Relaxed crystal structures

MgAl2Cl8 (C2/c), relaxed in r2SCAN+rVV10:
{"group": "I2/c", "cell": {"a": 12.654, "b": 7.57, "c": 11.625, "beta": 91.77}, "sites": [["Mg", "4e", 0, -0.0119, 0.25], ["Al", "8f", 0.0896, 0.2557, 0.0546], ["Cl", "8f", 0.1598, 0.0186, 0.1307], ["Cl", "8f", -0.07, 0.2276, 0.1158], ["Cl", "8f", -0.0897, -0.2496, 0.1322], ["Cl", "8f", 0.1631, 0.4882, 0.1127]]}

CaAl2Cl8 (C2/c), relaxed in r2SCAN+rVV10:
{"group": "I2/c", "cell": {"a": 14.525, "b": 6.847, "c": 12.225, "beta": 76.63}, "sites": [["Ca", "4e", 0, -0.1403, 0.25], ["Al", "8f", 0.0898, 0.2696, 0.0574], ["Cl", "8f", 0.1676, 0.0365, 0.1124], ["Cl", "8f", -0.055, 0.1872, 0.121], ["Cl", "8f", -0.1254, -0.2908, 0.1229], ["Cl", "8f", 0.119, 0.5472, 0.1228]]}

SrAl2Cl8 (C2/c), relaxed in r2SCAN+rVV10:
{"group": "I2/c", "cell": {"a": 14.933, "b": 6.958, "c": 12.381, "beta": 76.35}, "sites": [["Sr", "4e", 0, -0.1419, 0.25], ["Al", "8f", 0.0946, 0.273, 0.0549], ["Cl", "8f", 0.1704, 0.0501, 0.1139], ["Cl", "8f", -0.0477, 0.1943, 0.1133], ["Cl", "8f", -0.1327, -0.2875, 0.1233], ["Cl", "8f", 0.121, 0.5475, 0.1196]]}

Sr2ZrCl8 (P21/c), relaxed in r2SCAN+rVV10:
{"group": "P2_1/c", "cell": {"a": 7.075, "b": 8.274, "c": 10.231, "beta": 84.2}, "sites": [["Zr", "2a", 0, 0, 0], ["Sr", "4e", 0.5647, 0.3125, 0.1627], ["Cl", "4e", 0.2858, 0.0266, 0.1232], ["Cl", "4e", 0.0558, -0.2925, -0.0045], ["Cl", "4e", 0.2032, 0.0101, -0.212], ["Cl", "4e", 0.4321, 0.1552, 0.408]]}

Ca2ZrCl8 (P21/c), relaxed in r2SCAN+rVV10:
{"group": "P2_1/c", "cell": {"a": 6.99, "b": 8.27, "c": 9.73, "beta": 82.97}, "sites": [["Zr", "2a", 0, 0, 0], ["Ca", "4e", 0.5491, 0.3318, 0.1682], ["Cl", "4e", 0.2924, 0.031, 0.1226], ["Cl", "4e", 0.0798, -0.2903, -0.0258], ["Cl", "4e", 0.1877, 0.0422, -0.2267], ["Cl", "4e", 0.4456, 0.1564, 0.4073]]}

Sr2ZrCl8 (C2/c), relaxed in r2SCAN+rVV10:
{"group": "I2/c", "cell": {"a": 13.934, "b": 8.229, "c": 10.466, "beta": 85.71}, "sites": [["Zr", "4e", 0, 0.8048, 0.25], ["Sr", "8f", 0.2985, 0.0728, 0.4099], ["Cl", "8f", 0.143, 0.7993, 0.3814], ["Cl", "8f", 0.1041, 0.7656, 0.0512], ["Cl", "8f", 0.2446, 0.9135, 0.653], ["Cl", "4e", 0, 0.4921, 0.25], ["Cl", "4e", 0, 0.0904, 0.25]]}

Sr2ZrCl8 (P21/c), relaxed in r2SCAN+rVV10:
{"group": "P2_1/c", "cell": {"a": 7.483, "b": 10.63, "c": 8.005, "beta": 92.25}, "sites": [["Zr", "2a", 0, 0, 0], ["Sr", "4e", 0.3917, -0.1235, -0.2834], ["Cl", "4e", 0.3057, 0.0888, 0.0279], ["Cl", "4e", 0.1378, -0.2122, 0.0017], ["Cl", "4e", 0.0339, 0.0042, -0.301], ["Cl", "4e", 0.5083, 0.1296, -0.3662]]}

Sr2ZrCl8 (C2/c), relaxed in r2SCAN+rVV10:
{"group": "I2/c", "cell": {"a": 14.664, "b": 10.245, "c": 8.703, "beta": 101.24}, "sites": [["Zr", "4e", 0, 0.7068, 0.25], ["Sr", "8f", 0.2924, 0.5826, 0.9167], ["Cl", "8f", 0.1239, 0.8804, 0.2516], ["Cl", "8f", 0.1175, 0.5418, 0.2354], ["Cl", "8f", -0.0354, 0.7445, 0.9666], ["Cl", "8f", 0.211, 0.8359, 0.9072]]}

Sr2ZrCl8 (P-1), relaxed in r2SCAN+rVV10:
{"group": "P-1", "cell": {"a": 9.248, "b": 8.685, "c": 10.247, "alpha": 92.7, "beta": 124.41, "gamma": 108.08}, "sites": [["Zr", "2i", -0.0079, 0.768, 0.7807], ["Sr", "2i", 0.4236, 0.6462, 0.7958], ["Sr", "2i", 0.4171, 0.1181, 0.6297], ["Cl", "2i", 0.3025, 0.9505, 0.0529], ["Cl", "2i", 0.6932, 0.607, 0.4954], ["Cl", "2i", 0.1601, 0.8336, 0.6488], ["Cl", "2i", 0.8113, 0.6738, 0.8853], ["Cl", "2i", 0.0798, 0.5264, 0.804], ["Cl", "2i", 0.9285, 0.0188, 0.7249], ["Cl", "2i", 0.5964, 0.6898, 0.1417], ["Cl", "2i", 0.4233, 0.8019, 0.5402]]}

Sr2ZrCl8 (P-1), relaxed in r2SCAN:
{"group": "P-1", "cell": {"a": 9.356, "b": 8.788, "c": 10.301, "alpha": 92.3, "beta": 123.98, "gamma": 107.5}, "sites": [["Zr", "2i", -0.0027, 0.7673, 0.7848], ["Sr", "2i", 0.4254, 0.6419, 0.7946], ["Sr", "2i", 0.4137, 0.1171, 0.6268], ["Cl", "2i", 0.2865, 0.9388, 0.056], ["Cl", "2i", 0.7105, 0.6133, 0.4992], ["Cl", "2i", 0.1825, 0.8423, 0.6697], ["Cl", "2i", 0.8094, 0.6741, 0.8809], ["Cl", "2i", 0.0816, 0.5271, 0.8032], ["Cl", "2i", 0.9297, 0.0132, 0.7192], ["Cl", "2i", 0.5846, 0.6873, 0.1358], ["Cl", "2i", 0.4287, 0.8043, 0.544]]}

Sr2ZrCl8 (P21/c), relaxed in r2SCAN+rVV10:
{"group": "P2_1/n", "cell": {"a": 6.886, "b": 5.546, "c": 16.965, "beta": 103.23}, "sites": [["Zr", "2a", 0, 0, 0], ["Sr", "4e", 0.5916, 0.0517, 0.1495], ["Cl", "4e", 0.1787, 0.2341, 0.1171], ["Cl", "4e", -0.1082, -0.2672, 0.0957], ["Cl", "4e", -0.3191, 0.2326, -0.0072], ["Cl", "4e", 0.5779, 0.5608, 0.2136]]}

Sr2ZrCl8 (P21/c), relaxed in r2SCAN+rVV10:
{"group": "P2_1/n", "cell": {"a": 6.799, "b": 5.448, "c": 17.112, "beta": 103.48}, "sites": [["Zr", "2a", 0, 0, 0], ["Sr", "4e", 0.6019, 0.5946, 0.1479], ["Cl", "4e", 0.1775, 0.7358, 0.1093], ["Cl", "4e", -0.0992, 0.2416, 0.1041], ["Cl", "4e", -0.324, 0.7577, -0.0097], ["Cl", "4e", 0.5619, 0.1088, 0.2173]]}
